Relaxed structures from a DFT study of gaseous Zn(acac)2; name: bis(acetylacetonato)zinc

They can include metastable forms and fragments. An ion may have rearranged or come apart. Learned potentials proposed many of the starting structures.

The neutral form of Zn(acac)2 (10 C, 14 H, 4 O and 1 Zn atoms, singlet), relaxed in ωB97X-D3(BJ):
29
pbc="F F F"
Zn 0.003 0.005 0.002
C -3.309 -1.887 1.823
C -2.202 -0.89 1.57
O -1.487 -1.132 0.544
C -2.043 0.198 2.452
C -1.066 1.209 2.354
C -1.038 2.306 3.391
O -0.171 1.3 1.452
H -2.866 -2.888 1.935
H -3.967 -1.918 0.941
H -3.902 -1.645 2.715
H -2.741 0.263 3.287
H -1.152 3.277 2.884
H -1.824 2.194 4.15
H -0.052 2.308 3.879
C 3.729 -1.587 -1.199
C 2.415 -0.845 -1.256
O 1.737 -0.872 -0.178
C 2.043 -0.199 -2.452
C 0.856 0.531 -2.666
C 0.616 1.164 -4.016
O -0.07 0.72 -1.812
H 4.343 -1.16 -0.391
H 3.533 -2.638 -0.938
H 4.284 -1.541 -2.146
H 2.738 -0.268 -3.288
H 0.484 2.248 -3.881
H 1.434 0.978 -4.724
H -0.326 0.771 -4.43

The cation of Zn(acac)2 (10 C, 14 H, 4 O and 1 Zn atoms, charge +1, doublet), relaxed in ωB97X-D3(BJ):
29
pbc="F F F"
Zn -0.116 -0.045 0.07
C -1.585 -3.872 0.656
C -1.442 -2.377 0.711
O -0.417 -1.914 0.082
C -2.391 -1.611 1.414
C -2.42 -0.213 1.574
C -3.527 0.422 2.367
O -1.561 0.618 1.093
H -2.466 -4.232 1.201
H -0.677 -4.332 1.075
H -1.65 -4.185 -0.398
H -3.199 -2.166 1.889
H -4.239 -0.312 2.763
H -3.086 0.994 3.198
H -4.058 1.141 1.724
C 1.166 1.923 -3.617
C 1.183 1.396 -2.217
O 0.201 0.805 -1.753
C 2.406 1.61 -1.424
C 2.62 1.178 -0.032
C 3.936 1.504 0.599
O 1.75 0.569 0.601
H 1.988 1.469 -4.194
H 0.204 1.701 -4.094
H 1.34 3.012 -3.606
H 3.229 2.14 -1.912
H 3.963 1.135 1.632
H 4.097 2.595 0.583
H 4.751 1.047 0.014

The anion of Zn(acac)2 (10 C, 14 H, 4 O and 1 Zn atoms, charge -1, doublet), relaxed in ωB97X-D3(BJ):
29
pbc="F F F"
Zn 0.084 -0.013 -0.08
C -1.768 2.81 2.633
C -1.477 1.495 1.927
O -0.565 1.54 1.061
C -2.233 0.356 2.288
C -2.077 -0.928 1.719
C -2.969 -2.053 2.218
O -1.257 -1.249 0.819
H -2.048 3.562 1.879
H -0.845 3.161 3.121
H -2.569 2.725 3.381
H -2.992 0.478 3.063
H -2.332 -2.864 2.606
H -3.668 -1.729 3.002
H -3.536 -2.46 1.365
C 4.083 -0.959 -0.669
C 2.646 -0.58 -0.932
O 1.906 -0.493 0.186
C 2.188 -0.351 -2.243
C 0.911 0.011 -2.712
C 0.654 0.204 -4.186
O -0.176 0.218 -1.951
H 4.568 -0.22 -0.003
H 4.142 -1.935 -0.148
H 4.671 -1.027 -1.599
H 2.948 -0.472 -3.024
H 0.286 1.229 -4.389
H 1.561 0.035 -4.791
H -0.135 -0.488 -4.541
